Relaxed surfaces of ScTe (Fm-3m)

Miller indices refer to the conventional cell with roughly a = 5.8 Å. A slab's termination, or an adsorbate's site, needn't be the most stable one. Unless it was free, the lattice is the bulk crystal's, which may come from another functional.

A (100) slab (5 Sc and 5 Te atoms), relaxed in r2SCAN with the first 2 atoms held:
10
Lattice="4.1619 0 0 0 4.1619 0 0 0 26.6717" pbc="T T F"
Te 0 0 13.336
Sc 2.081 2.081 13.336
Te 0 0 6.982
Sc 2.081 2.081 7.659
Sc 0 0 9.934
Te 2.081 2.081 10.463
Te 2.081 2.081 16.208
Sc 0 0 16.737
Sc 2.081 2.081 19.013
Te 0 0 19.689
